Relaxed point defects in MgZnTeSe (P3m1)

Each is one defect in a periodic cell, named by the atoms that it adds and removes. Nearby atoms may have rearranged, and its site needn't be the most stable one. Unless it was free, the lattice is the bulk crystal's, which may come from another functional.

One interstitial Se atom (Mg12Se13Te12Zn12, charge -1, atomic moments summing to 0.6 μB), loosely relaxed in r2SCAN:
49
Lattice="8.5578 0 -6.9759 -4.2789 7.4113 -6.9759 4.2789 7.4113 6.9759" pbc="T T T"
Te 4.316 7.411 -9.863
Te 6.403 11.072 -9.834
Te 6.358 3.629 -9.692
Te 0.042 7.453 -9.716
Mg 8.164 0.396 -7.062
Mg 4.26 7.532 -7.04
Mg 6.487 11.15 -7.026
Mg 1.948 3.771 -6.895
Mg 6.042 3.932 -6.94
Mg 0.039 7.539 -6.864
Se -2.383 8.141 -6.291
Se 4.082 2.518 -6.15
Se 8.129 2.846 -6.176
Se 2.229 6.241 -6.193
Se 6.34 6.341 -6.183
Se 8.505 9.796 -6.178
Se 4.388 9.95 -6.186
Se 0.31 10.088 -6.212
Se 6.363 13.613 -6.208
Se -1.403 5.508 -5.914
Zn 8.483 2.491 -3.794
Zn 0.051 9.922 -3.808
Zn 4.215 2.507 -3.676
Zn -2.039 6.095 -3.664
Zn 2.123 6.169 -3.727
Zn 6.378 6.206 -3.722
Zn 4.291 9.9 -3.715
Zn 8.516 9.869 -3.71
Zn 6.409 13.617 -3.725
Te 6.378 3.748 -2.776
Te 4.253 7.421 -2.771
Te 8.549 7.39 -2.8
Te 0.034 7.468 -2.769
Te 2.155 11.126 -2.78
Te 6.406 11.149 -2.766
Te 2.068 3.705 -2.749
Mg 6.635 3.868 0.014
Mg 4.254 7.22 0.046
Mg 0.025 7.321 0.03
Mg 8.524 7.492 0.027
Mg 2.135 10.807 -0.014
Mg 2.101 3.349 0.115
Se 2.106 5.977 0.725
Se 4.273 9.657 0.799
Se 6.475 6.249 0.878
Zn 2.105 6.123 3.172
Zn 4.24 9.856 3.259
Zn 6.459 6.221 3.365
Te 4.202 7.366 4.148

One interstitial Te atom (Mg12Se12Te13Zn12, charge -2), loosely relaxed in r2SCAN:
49
Lattice="8.5578 0 -6.9759 -4.2789 7.4113 -6.9759 4.2789 7.4113 6.9759" pbc="T T T"
Te 6.34 3.755 -9.839
Te -0.005 7.437 -9.71
Te 4.217 7.424 -9.705
Te 6.436 11.143 -9.703
Mg 5.978 3.925 -7.066
Mg 8.505 7.195 -6.939
Mg -4.174 7.471 -6.871
Mg -0.138 7.476 -6.878
Mg 4.106 7.52 -6.937
Mg 6.584 11.176 -6.945
Se 8.014 2.748 -6.417
Se 0.516 10.172 -6.412
Se 6.228 6.294 -6.176
Se 8.486 9.642 -6.172
Se 4.474 9.943 -6.178
Se 4.063 2.54 -6.124
Se 2.026 6.199 -6.136
Se 6.469 13.632 -6.142
Te -2.145 8.648 -5.496
Zn 8.564 2.466 -4
Zn -2.172 6.204 -3.997
Zn -0.016 9.86 -3.991
Zn 2.101 6.16 -3.657
Zn 6.392 6.183 -3.725
Zn 4.289 9.902 -3.728
Zn 8.542 9.863 -3.727
Zn 6.406 13.613 -3.665
Zn 4.272 2.51 -3.641
Te 6.48 3.729 -2.865
Te 2.119 11.044 -2.861
Te 4.266 7.41 -2.761
Te 8.553 7.407 -2.759
Te 2.099 3.687 -2.742
Te -0.004 7.363 -2.725
Te 6.407 11.12 -2.75
Mg 6.83 3.937 -0.087
Mg 2.102 10.622 -0.079
Mg 2.128 3.554 0.1
Mg 4.314 7.232 0.062
Mg 8.658 7.531 0.069
Mg 6.219 11.146 0.073
Se 2.097 12.976 0.563
Se 2.138 6.069 0.824
Se 6.563 6.289 0.848
Se 4.273 9.667 0.842
Zn 2.153 6.156 3.3
Zn 6.449 6.162 3.334
Zn 4.218 9.858 3.325
Te 4.285 7.392 4.233

One interstitial Te atom (Mg12Se12Te13Zn12, charge -1, atomic moments summing to 0.6 μB), loosely relaxed in r2SCAN:
49
Lattice="8.5578 0 -6.9759 -4.2789 7.4113 -6.9759 4.2789 7.4113 6.9759" pbc="T T T"
Te 6.391 11.063 -9.861
Te 4.296 7.39 -9.836
Te 6.337 3.661 -9.695
Te 0.031 7.462 -9.71
Mg 6.49 11.152 -7.053
Mg 4.328 7.584 -7.038
Mg 1.897 3.778 -6.859
Mg 5.994 3.981 -6.941
Mg 0.2 7.506 -6.877
Te -2.449 7.982 -6.258
Se 8.086 2.865 -6.187
Se 2.364 6.24 -6.19
Se 6.392 6.37 -6.187
Se 8.532 9.85 -6.174
Se 4.401 9.976 -6.158
Se 0.311 10.066 -6.217
Se 6.266 13.597 -6.212
Se 4.06 2.529 -6.143
Se -1.033 5.379 -5.844
Zn 8.46 2.454 -3.808
Zn 0.05 9.913 -3.805
Zn 4.206 2.513 -3.669
Zn -2.013 6.122 -3.699
Zn 2.165 6.188 -3.736
Zn 6.389 6.208 -3.729
Zn 4.291 9.904 -3.675
Zn 8.5 9.891 -3.701
Zn 6.382 13.615 -3.738
Te 2.044 3.708 -2.771
Te 6.376 3.755 -2.775
Te 4.274 7.423 -2.757
Te 8.545 7.406 -2.796
Te 0.063 7.47 -2.77
Te 2.15 11.14 -2.758
Te 6.389 11.165 -2.738
Mg 12.19 7.87 -0.186
Mg 6.638 3.86 0.025
Mg 4.244 7.156 0.047
Mg 0.057 7.379 0.013
Mg 8.446 7.499 0.04
Mg 2.187 10.834 0.007
Mg 2.096 3.367 0.081
Se 2.08 5.962 0.708
Se 4.271 9.577 0.784
Se 6.446 6.221 0.907
Zn 2.079 6.117 3.143
Zn 4.207 9.866 3.231
Zn 6.438 6.238 3.414
Te 4.16 7.376 4.114

Se in place of one Mg atom (Mg11Se13Te12Zn12, charge +2), loosely relaxed in r2SCAN:
48
Lattice="8.5578 0 -6.9759 -4.2789 7.4113 -6.9759 4.2789 7.4113 6.9759" pbc="T T T"
Te 6.376 3.731 -9.822
Te 4.265 7.418 -9.78
Te 0.019 7.457 -9.824
Te 6.414 11.093 -9.823
Mg 6.303 3.753 -7.026
Mg 8.543 7.401 -6.983
Mg 0.066 7.471 -7.022
Mg 6.398 11.023 -7.016
Mg 4.258 7.408 -6.93
Se 4.235 2.49 -6.226
Se 8.525 2.511 -6.23
Se -2.1 6.174 -6.211
Se 2.109 6.164 -6.216
Se 6.414 6.179 -6.223
Se 0.007 9.892 -6.217
Se 4.245 9.888 -6.22
Se 8.529 9.86 -6.223
Se 6.34 13.552 -6.22
Zn 4.273 2.52 -3.774
Zn 2.13 6.199 -3.76
Zn 6.407 6.205 -3.765
Zn 0.019 9.879 -3.763
Zn 4.266 9.882 -3.763
Zn 8.523 9.896 -3.77
Zn 8.523 2.453 -3.693
Zn 0.01 2.645 -3.725
Zn 10.54 6.125 -3.723
Zn -2.152 6.225 -3.692
Zn 6.437 13.588 -3.708
Te 2.161 3.741 -2.792
Te 6.408 3.735 -2.842
Te -0.002 7.422 -2.832
Te 4.268 7.419 -2.829
Te 8.52 7.449 -2.788
Te 2.133 11.095 -2.782
Te 6.393 11.121 -2.838
Mg 2.209 3.749 0.002
Mg 6.408 3.719 -0.007
Mg 4.256 7.412 -0.027
Mg 8.447 7.457 0.012
Mg 2.115 11.034 0.016
Mg 6.378 11.122 -0.009
Se 2.131 6.194 0.808
Se 6.359 6.176 0.825
Se 4.269 9.857 0.811
Zn 6.528 6.101 3.273
Te 4.267 7.437 4.174
Se 4.263 7.432 6.872

Se in place of one Mg atom (Mg11Se13Te12Zn12, charge -2), relaxed in r2SCAN:
48
Lattice="8.5578 0 -6.9759 -4.2789 7.4113 -6.9759 4.2789 7.4113 6.9759" pbc="T T T"
Zn 2.144 6.21 -10.241
Te 6.409 11.122 -9.924
Te 6.429 3.738 -9.77
Te 4.337 7.474 -9.776
Te -0.071 7.488 -9.585
Mg 6.522 11.374 -7.114
Mg 4.281 7.441 -6.975
Mg 8.539 7.498 -6.98
Mg 6.517 3.69 -6.939
Mg 2.193 3.647 -6.807
Mg -0.037 7.422 -6.796
Se 8.599 2.453 -6.315
Se 6.419 6.194 -6.263
Se 4.361 9.892 -6.269
Se 8.561 9.982 -6.254
Se 4.37 2.431 -6.173
Se -2.149 6.241 -6.206
Se 2.168 6.171 -6.193
Se 0.075 9.96 -6.238
Se 5.694 13.172 -5.502
Zn 8.566 2.501 -3.932
Zn -2.112 6.169 -3.828
Zn 6.411 6.207 -3.797
Zn 0.047 9.947 -3.78
Zn 4.326 9.949 -3.803
Zn 8.568 9.962 -3.777
Zn 4.34 2.464 -3.702
Zn 2.159 6.206 -3.72
Te 8.556 7.447 -2.961
Te 2.16 3.72 -2.843
Te 6.47 3.742 -2.829
Te 0.009 7.461 -2.834
Te 4.293 7.463 -2.84
Te 2.188 11.175 -2.842
Te 6.445 11.043 -2.622
Se 11.419 6.596 -0.413
Mg 8.84 7.401 -0.131
Mg 2.114 3.698 0.022
Mg 6.511 3.779 0.019
Mg 4.292 7.442 -0.003
Mg 2.174 11.259 0.031
Se 2.124 6.214 0.622
Se 6.462 6.279 0.673
Se 4.261 9.9 0.771
Zn 2.173 6.203 3.095
Zn 6.459 6.243 3.159
Zn 4.261 9.876 3.251
Te 4.279 7.401 4.061

Se in place of one Mg atom (Mg11Se13Te12Zn12, charge -4), loosely relaxed in r2SCAN:
48
Lattice="8.5578 0 -6.9759 -4.2789 7.4113 -6.9759 4.2789 7.4113 6.9759" pbc="T T T"
Te 4.315 7.418 -9.949
Te 6.447 3.71 -9.785
Te 0.041 7.411 -9.742
Te 6.558 11.162 -9.67
Mg 4.173 7.228 -7.141
Mg 6.498 3.194 -6.902
Mg 1.999 3.749 -6.905
Mg 8.52 7.19 -6.855
Mg -0.155 7.413 -6.948
Mg 6.409 10.86 -6.906
Mg 2.24 11.174 -6.927
Se 6.256 6.032 -6.354
Se -2.261 6.221 -6.304
Se 4.192 9.603 -6.295
Se 2.01 6.205 -6.201
Se 8.606 9.745 -6.217
Se 0.071 9.899 -6.173
Se 4.014 2.548 -6.107
Se 8.735 3.701 -5.779
Se 5.47 12.783 -5.748
Zn -2.095 6.101 -3.918
Zn 6.449 6.099 -3.905
Zn 4.374 9.914 -3.832
Zn 6.458 13.533 -3.757
Zn 4.25 2.464 -3.706
Zn 8.641 2.556 -3.726
Zn 2.148 6.187 -3.716
Zn 8.656 9.779 -3.716
Zn 0.075 9.887 -3.681
Te 8.612 7.279 -2.928
Te 4.337 7.413 -2.893
Te 2.245 11.196 -2.917
Te 2.11 3.722 -2.76
Te 6.398 3.688 -2.757
Te -0.009 7.389 -2.774
Te 6.514 11.012 -2.712
Mg 4.426 7.564 -0.058
Se 11.366 8.239 -0.088
Mg 2.316 3.872 0.038
Mg 9.028 7.502 -0.01
Mg 2.067 11.219 -0.049
Se 6.538 6.291 0.507
Se 2.348 6.373 0.677
Se 4.161 9.968 0.761
Zn 6.511 6.302 2.945
Zn 2.356 6.238 3.189
Zn 4.256 9.775 3.276
Te 4.484 7.361 4.145

Se in place of one Mg atom (Mg11Se13Te12Zn12, charge +1, atomic moments summing to 0.6 μB), loosely relaxed in r2SCAN:
48
Lattice="8.5578 0 -6.9759 -4.2789 7.4113 -6.9759 4.2789 7.4113 6.9759" pbc="T T T"
Te 6.374 3.71 -9.811
Te 0.007 7.435 -9.792
Te 4.239 7.405 -9.815
Te 6.401 11.093 -9.788
Mg 6.273 3.741 -7.014
Mg 0.064 7.424 -6.988
Mg 4.264 7.409 -6.974
Mg 8.533 7.392 -6.969
Mg 6.366 11.092 -6.957
Se 4.214 2.456 -6.216
Se 8.509 2.645 -6.203
Se -2.017 6.083 -6.19
Se 2.146 6.158 -6.207
Se 6.396 6.176 -6.214
Se 8.5 9.849 -6.218
Se -0.027 9.872 -6.21
Se 4.228 9.865 -6.217
Se 6.328 13.54 -6.222
Zn 4.267 2.485 -3.76
Zn 6.39 6.2 -3.75
Zn 4.266 9.886 -3.757
Zn 8.513 9.887 -3.764
Zn 6.393 13.576 -3.802
Zn 8.515 2.462 -3.687
Zn 10.555 6.134 -3.695
Zn -2.166 6.201 -3.701
Zn 2.127 6.191 -3.747
Zn -0.001 9.881 -3.749
Te 2.148 3.727 -2.794
Te 6.389 3.729 -2.822
Te -0.015 7.413 -2.819
Te 4.254 7.424 -2.812
Te 8.506 7.439 -2.782
Te 2.123 11.111 -2.804
Te 6.389 11.127 -2.825
Se 0.393 0.275 -0.237
Mg 6.386 3.698 0.013
Mg 2.181 3.774 0.015
Mg 4.264 7.419 -0.013
Mg 8.503 7.391 0.043
Mg 2.086 11.016 -0.003
Mg 6.379 11.117 -0.006
Se 2.136 6.219 0.822
Se 6.357 6.16 0.795
Se 4.259 9.87 0.78
Zn 6.497 6.141 3.244
Zn 4.282 10.013 3.227
Te 4.265 7.441 4.097

Se in place of one Mg atom (Mg11Se13Te12Zn12, charge -1, atomic moments summing to 0.6 μB), loosely relaxed in r2SCAN:
48
Lattice="8.5578 0 -6.9759 -4.2789 7.4113 -6.9759 4.2789 7.4113 6.9759" pbc="T T T"
Zn 2.135 6.238 -10.435
Te 6.387 11.129 -9.883
Te 4.319 7.469 -9.794
Te 6.413 3.743 -9.745
Te -0.053 7.481 -9.696
Se 7.833 13.872 -7.381
Mg 6.555 11.263 -7.095
Mg 4.291 7.447 -6.975
Mg 8.518 7.464 -6.987
Mg 2.211 11.125 -6.98
Mg 2.124 3.73 -6.878
Mg 6.495 3.727 -6.911
Mg -0.014 7.453 -6.881
Se 8.558 2.454 -6.307
Se 4.362 9.905 -6.255
Se 4.288 2.53 -6.183
Se -2.069 6.176 -6.198
Se 2.157 6.218 -6.195
Se 6.414 6.214 -6.198
Se 8.573 9.915 -6.196
Se 0.036 9.951 -6.234
Se 5.872 13.386 -5.85
Zn 8.552 2.499 -3.927
Zn -2.124 6.179 -3.793
Zn 0.009 9.934 -3.774
Zn 4.322 9.929 -3.797
Zn 4.293 2.518 -3.715
Zn 2.151 6.219 -3.722
Zn 6.451 6.211 -3.727
Zn 8.568 9.925 -3.72
Te 2.148 3.75 -2.806
Te 6.455 3.728 -2.829
Te 8.608 7.435 -2.818
Te -0.003 7.458 -2.828
Te 4.303 7.457 -2.821
Te 2.168 11.129 -2.827
Te 6.427 11.114 -2.716
Mg 2.079 3.698 0.043
Mg 4.237 7.437 -0.001
Mg 8.461 7.51 -0.006
Mg 2.157 11.18 0.033
Se 2.091 6.207 0.672
Se 6.364 6.195 0.719
Se 4.272 9.881 0.8
Zn 2.158 6.18 3.122
Zn 6.477 6.165 3.185
Zn 4.269 9.946 3.282
Te 4.304 7.396 4.003

Se in place of one Mg atom (Mg11Se13Te12Zn12, charge -3, atomic moments summing to 0.6 μB), relaxed in r2SCAN:
48
Lattice="8.5578 0 -6.9759 -4.2789 7.4113 -6.9759 4.2789 7.4113 6.9759" pbc="T T T"
Te 4.281 7.43 -9.852
Te 6.422 11.13 -9.875
Te 6.462 3.729 -9.771
Te -0.049 7.537 -9.548
Mg 4.247 7.34 -7.047
Mg 8.509 7.522 -6.966
Mg 6.513 11.541 -7.031
Mg 6.525 3.653 -6.935
Mg 2.281 11.202 -6.931
Mg 2.21 3.593 -6.782
Mg -0.026 7.448 -6.78
Se 8.641 2.479 -6.313
Se 6.411 6.165 -6.271
Se 4.342 9.758 -6.34
Se 2.144 6.124 -6.195
Se -2.128 6.255 -6.196
Se 0.09 9.986 -6.22
Se 8.544 10.012 -6.247
Se 4.391 2.389 -6.148
Se 5.164 12.845 -5.319
Zn 8.59 2.507 -3.927
Zn 4.387 10.052 -3.888
Zn -2.114 6.167 -3.816
Zn 6.421 6.23 -3.789
Zn 8.598 9.944 -3.769
Zn 0.061 9.974 -3.754
Zn 4.38 2.491 -3.68
Zn 2.186 6.214 -3.722
Zn 6.364 13.57 -3.421
Te 8.587 7.439 -2.936
Te 4.297 7.51 -2.88
Te 2.216 11.222 -2.878
Te 2.174 3.735 -2.845
Te 6.505 3.769 -2.818
Te 0.018 7.47 -2.829
Te 6.509 11.017 -2.572
Se 11.426 6.631 -0.327
Mg 4.222 7.476 -0.052
Mg 2.14 3.741 0.02
Mg 8.948 7.292 -0.041
Mg 2.148 11.293 -0.009
Se 6.374 6.314 0.57
Se 2.092 6.244 0.658
Se 4.226 9.929 0.734
Zn 6.538 6.3 3.043
Zn 2.234 6.224 3.162
Zn 4.285 9.854 3.211
Te 4.371 7.419 4.048

Se in place of one Zn atom (Mg12Se13Te12Zn11, charge +2), loosely relaxed in r2SCAN:
48
Lattice="8.5578 0 -6.9759 -4.2789 7.4113 -6.9759 4.2789 7.4113 6.9759" pbc="T T T"
Te 6.412 3.704 -9.811
Te -0.023 7.406 -9.785
Te 4.269 7.306 -9.718
Te 6.532 11.188 -9.715
Mg 6.352 3.731 -7.013
Mg -0.007 7.393 -6.965
Mg 8.555 7.409 -6.96
Mg 4.266 7.403 -6.812
Mg 2.136 11.116 -6.826
Mg 6.419 11.111 -6.81
Se 8.558 2.48 -6.429
Se 4.268 2.461 -6.241
Se -2.146 6.171 -6.216
Se 2.119 6.161 -6.217
Se 6.424 6.166 -6.214
Se -0.009 9.859 -6.213
Se 4.276 9.879 -6.195
Se 8.564 9.871 -6.223
Se 6.406 13.602 -6.228
Zn 4.227 2.401 -3.814
Zn -2.068 6.156 -3.779
Zn 2.145 6.17 -3.763
Zn 6.429 6.256 -3.77
Zn 0.09 9.802 -3.776
Zn 8.555 9.884 -3.768
Zn 6.33 13.585 -3.79
Se 8.618 2.51 -3.678
Zn 4.291 9.896 -3.721
Te 2.181 3.71 -2.824
Te 6.323 3.748 -2.757
Te 0.012 7.392 -2.801
Te 4.269 7.412 -2.812
Te 8.551 7.424 -2.809
Te 2.133 11.123 -2.805
Te 6.448 11.149 -2.81
Mg 2.2 3.744 -0.024
Mg 4.271 7.418 0.014
Mg 8.536 7.405 0.006
Mg 2.144 11.108 0.028
Mg 6.403 11.11 0.019
Mg 0.004 14.761 -0.024
Se 2.134 6.179 0.757
Se 6.405 6.181 0.755
Se 4.277 9.877 0.759
Zn 6.413 6.169 3.21
Zn 2.121 6.292 3.188
Zn 4.291 9.898 3.208
Te 4.286 7.417 4.148

Te in place of one Mg atom (Mg11Se12Te13Zn12, charge +2), loosely relaxed in r2SCAN:
48
Lattice="8.5578 0 -6.9759 -4.2789 7.4113 -6.9759 4.2789 7.4113 6.9759" pbc="T T T"
Te 4.273 7.409 -13.935
Te 6.398 3.704 -9.805
Te 4.283 7.413 -9.833
Te 0.019 7.45 -9.796
Te 6.444 11.104 -9.8
Mg 6.304 3.783 -7.016
Mg 4.272 7.404 -6.966
Mg 0.122 7.46 -7.01
Mg 6.392 10.975 -7.007
Se 4.264 2.471 -6.22
Se 8.551 2.656 -6.192
Se -1.966 6.085 -6.177
Se 2.154 6.149 -6.218
Se 6.421 6.203 -6.226
Se 0.009 9.88 -6.214
Se 4.24 9.861 -6.215
Se 8.55 9.865 -6.216
Se 6.228 13.475 -6.181
Zn 4.301 2.499 -3.768
Zn 2.173 6.192 -3.76
Zn 6.416 6.206 -3.768
Zn 0.025 9.872 -3.761
Zn 4.286 9.875 -3.756
Zn 8.538 9.882 -3.763
Zn 8.547 2.494 -3.659
Zn 0.034 2.625 -3.725
Zn -2.097 6.195 -3.65
Zn 6.411 13.562 -3.661
Te 2.185 3.731 -2.805
Te 6.415 3.741 -2.826
Te 0.042 7.419 -2.818
Te 4.289 7.419 -2.821
Te 8.537 7.434 -2.799
Te 2.148 11.086 -2.796
Te 6.411 11.098 -2.816
Mg 6.413 3.704 0
Mg 2.247 3.78 -0.019
Mg 0.003 7.405 0.002
Mg 4.269 7.406 -0.03
Mg 8.417 7.451 -0.011
Mg 2.155 10.983 -0.007
Mg 6.407 11.107 0.003
Se 2.146 6.203 0.806
Se 6.359 6.157 0.813
Se 4.303 9.841 0.81
Zn 2.018 6.132 3.249
Zn 6.555 6.09 3.254
Te 4.297 7.419 4.103

Te in place of one Mg atom (Mg11Se12Te13Zn12, charge +1, atomic moments summing to 0.6 μB), loosely relaxed in r2SCAN:
48
Lattice="8.5578 0 -6.9759 -4.2789 7.4113 -6.9759 4.2789 7.4113 6.9759" pbc="T T T"
Te 6.393 3.682 -9.782
Te 0.021 7.426 -9.783
Te 4.28 7.406 -9.845
Te 6.43 11.088 -9.765
Mg 6.244 3.783 -6.994
Mg 0.099 7.394 -6.978
Mg 4.275 7.424 -7.002
Mg 8.545 7.385 -6.964
Mg 2.105 11.088 -6.949
Mg 6.38 11.078 -6.946
Se 4.225 2.44 -6.202
Se 2.19 6.147 -6.21
Se 6.391 6.209 -6.211
Se -0.038 9.848 -6.207
Se 8.515 9.839 -6.207
Se 4.236 9.863 -6.211
Se 6.332 13.528 -6.214
Se 8.488 2.815 -6.133
Se -1.883 5.947 -6.14
Zn 2.17 6.181 -3.751
Zn 8.533 9.873 -3.753
Zn 6.414 13.568 -3.782
Zn 4.275 2.483 -3.746
Zn 10.547 6.107 -3.716
Zn -2.108 6.163 -3.667
Zn 6.396 6.195 -3.748
Zn 0.009 9.864 -3.748
Zn 4.279 9.879 -3.75
Zn 8.526 2.497 -3.645
Te 2.15 3.719 -2.794
Te 6.384 3.732 -2.794
Te 0.03 7.401 -2.805
Te 4.275 7.424 -2.803
Te 8.515 7.422 -2.784
Te 2.133 11.105 -2.815
Te 6.407 11.115 -2.822
Te 0.456 0.286 -0.162
Mg 2.193 3.791 0.01
Mg 4.294 7.399 -0.01
Mg 8.514 7.382 0.032
Mg 2.121 10.937 -0.022
Mg 6.4 11.106 -0.005
Se 6.384 6.139 0.784
Se 2.153 6.226 0.809
Se 4.298 9.842 0.778
Zn 6.518 6.137 3.229
Zn 4.295 9.997 3.221
Te 4.255 7.409 4.002

Te in place of one Zn atom (Mg12Se12Te13Zn11, charge +2), loosely relaxed in r2SCAN:
48
Lattice="8.5578 0 -6.9759 -4.2789 7.4113 -6.9759 4.2789 7.4113 6.9759" pbc="T T T"
Te 6.412 3.694 -9.826
Te -0.016 7.415 -9.781
Te 4.272 7.217 -9.66
Te 6.64 11.264 -9.65
Mg 6.337 3.735 -7.044
Mg -0.014 7.398 -6.964
Mg 8.553 7.4 -6.963
Mg 4.268 7.388 -6.773
Mg 2.121 11.114 -6.787
Mg 6.433 11.12 -6.775
Se 8.547 2.471 -6.553
Se 4.269 2.462 -6.242
Se -2.155 6.174 -6.223
Se 2.107 6.157 -6.217
Se 6.431 6.152 -6.196
Se -0.029 9.857 -6.192
Se 4.278 9.877 -6.207
Se 8.572 9.859 -6.222
Se 6.41 13.613 -6.204
Zn 4.21 2.404 -3.817
Zn -2.073 6.135 -3.788
Zn 2.126 6.182 -3.765
Zn 6.421 6.273 -3.754
Zn 0.108 9.819 -3.756
Zn 8.563 9.871 -3.771
Zn 6.329 13.573 -3.77
Te 8.625 2.511 -3.68
Zn 4.295 9.893 -3.73
Te 2.162 3.718 -2.848
Te -0.011 7.397 -2.804
Te 4.255 7.423 -2.814
Te 8.558 7.415 -2.805
Te 2.163 11.131 -2.809
Te 6.447 11.127 -2.82
Te 6.235 3.792 -2.699
Mg 2.202 3.741 -0.058
Mg -0.002 14.743 -0.063
Mg 4.266 7.416 0.013
Mg 8.542 7.405 0.007
Mg 2.145 11.108 0.025
Mg 6.4 11.106 0.012
Se 6.408 6.186 0.749
Se 2.131 6.167 0.751
Se 4.276 9.876 0.751
Zn 6.432 6.172 3.2
Zn 2.144 6.317 3.179
Zn 4.286 9.9 3.201
Te 4.31 7.425 4.124

Mg in place of one Se atom (Mg13Se11Te12Zn12, charge +4), relaxed in r2SCAN:
48
Lattice="8.5578 0 -6.9759 -4.2789 7.4113 -6.9759 4.2789 7.4113 6.9759" pbc="T T T"
Te 6.437 3.709 -9.97
Te -0.041 7.413 -9.883
Te 4.307 7.464 -9.885
Te 6.415 11.124 -9.833
Zn 4.292 9.892 -8.597
Mg 5.778 4.035 -7.385
Mg -0.011 7.39 -7.107
Mg 4.276 7.348 -6.806
Mg 2.045 11.121 -6.833
Mg 6.438 11.158 -6.735
Se 2.114 6.143 -6.372
Se 8.568 9.881 -6.362
Se 4.248 2.418 -6.294
Se -2.122 6.182 -6.27
Se 6.452 6.161 -6.251
Se -0.068 9.83 -6.236
Se 4.237 9.876 -6.204
Se 6.377 13.644 -6.236
Mg 8.632 2.489 -4.235
Zn 4.274 2.413 -3.852
Zn 2.144 6.201 -3.931
Zn 8.595 9.871 -3.923
Zn -2.041 6.194 -3.821
Zn 6.476 6.253 -3.773
Zn 0.057 9.823 -3.754
Zn 6.355 13.619 -3.756
Zn 4.312 9.901 -3.365
Te 2.163 3.721 -3.015
Te 6.477 3.68 -2.933
Te 0.053 7.387 -2.902
Te 4.271 7.358 -2.895
Te 8.577 7.462 -2.905
Te 6.519 11.149 -2.896
Te 2.116 11.176 -2.89
Mg 2.73 4.068 -0.416
Mg -0.006 14.103 -0.4
Mg -0.013 7.419 -0.122
Mg 4.22 7.435 -0.062
Mg 8.513 7.394 -0.127
Mg 2.171 11.116 -0.053
Mg 6.378 11.062 -0.057
Se 6.37 6.18 0.606
Se 2.082 6.181 0.708
Se 4.26 9.865 0.674
Zn 6.441 6.189 3.046
Zn 4.303 9.878 3.118
Zn 2.104 6.246 3.157
Te 4.294 7.407 3.984

Mg in place of one Se atom (Mg13Se11Te12Zn12, charge -2), loosely relaxed in r2SCAN:
48
Lattice="8.5578 0 -6.9759 -4.2789 7.4113 -6.9759 4.2789 7.4113 6.9759" pbc="T T T"
Mg 4.28 7.491 -13.368
Te 4.289 7.611 -10.019
Te 6.426 11.098 -9.834
Te 6.419 3.692 -9.672
Te 0.033 7.4 -9.739
Mg 4.204 7.482 -7.169
Mg 6.474 11.039 -7.067
Mg 8.552 7.256 -6.912
Mg -0.049 7.398 -6.911
Mg 6.248 3.669 -6.275
Se 4.299 9.889 -6.261
Se -2.094 6.038 -6.157
Se 2.139 6.189 -6.208
Se 6.262 6.3 -6.219
Se 0.234 9.837 -6.157
Se 8.563 9.771 -6.199
Se 6.388 13.429 -6.186
Se 4.002 2.428 -6.065
Zn 8.56 2.811 -5.496
Zn 4.312 9.901 -3.795
Zn -2.167 6.169 -3.684
Zn 2.125 6.166 -3.711
Zn 6.351 6.186 -3.742
Zn 8.614 9.823 -3.729
Zn 0.046 9.922 -3.674
Zn 6.494 13.591 -3.73
Zn 4.201 2.507 -3.567
Te 6.442 3.696 -2.928
Te 0 7.411 -2.769
Te 8.574 7.361 -2.808
Te 4.248 7.454 -2.799
Te 6.464 11.096 -2.815
Te 2.211 11.157 -2.813
Te 2.026 3.716 -2.629
Mg -0.166 2.398 -0.926
Mg 6.49 3.75 -0.131
Mg 4.356 7.398 0.028
Mg 8.672 7.443 0.027
Mg 2.083 11.052 -0.008
Mg 6.333 11.162 -0.006
Mg 2.239 3.607 0.588
Se 6.506 6.18 0.732
Se 4.239 9.879 0.719
Se 2.24 6.231 0.781
Zn 4.257 9.861 3.132
Zn 6.461 6.228 3.203
Zn 2.223 6.156 3.259
Te 4.336 7.411 4.176

Mg in place of one Se atom (Mg13Se11Te12Zn12, charge -4), loosely relaxed in r2SCAN:
48
Lattice="8.5578 0 -6.9759 -4.2789 7.4113 -6.9759 4.2789 7.4113 6.9759" pbc="T T T"
Te 6.376 3.702 -9.885
Te 0.015 7.438 -9.748
Te 4.292 7.522 -9.747
Te 6.422 11.127 -9.721
Mg 4.161 7.426 -6.998
Mg 6.48 11.007 -6.97
Mg 2.088 3.776 -6.93
Mg 8.519 6.877 -6.925
Mg -0.22 7.513 -6.928
Mg 8.419 0.316 -6.505
Mg 6.478 3.562 -6.305
Se 8.51 9.568 -6.271
Se 4.121 2.452 -6.186
Se -2.259 6.131 -6.227
Se 1.976 6.247 -6.242
Se 4.272 9.887 -6.175
Se 6.188 6.194 -6.09
Se 6.435 13.427 -6.103
Se 0.196 9.884 -6.04
Zn 8.587 2.553 -5.242
Zn -2.248 6.191 -3.754
Zn 2.1 6.209 -3.77
Zn 8.577 9.819 -3.823
Zn 4.327 2.534 -3.713
Zn 4.282 9.906 -3.718
Zn 6.403 6.122 -3.635
Zn 6.51 13.618 -3.628
Zn 0.02 9.915 -3.547
Te 2.184 3.77 -2.856
Te 6.501 3.666 -2.803
Te -0.041 7.365 -2.753
Te 4.257 7.431 -2.775
Te 8.595 7.378 -2.779
Te 6.454 11.089 -2.783
Te 2.19 11.17 -2.709
Mg 0.043 2.782 -0.91
Mg 6.449 3.758 -0.044
Mg 4.4 7.415 0.038
Mg 8.742 7.433 0.039
Mg 2.005 11.052 0.148
Mg 2.141 3.616 0.716
Se 4.251 9.896 0.694
Se 2.322 6.234 0.845
Se 6.545 6.206 0.757
Zn 4.312 9.906 3.129
Zn 6.408 6.237 3.239
Zn 2.273 6.167 3.329
Te 4.346 7.478 4.249
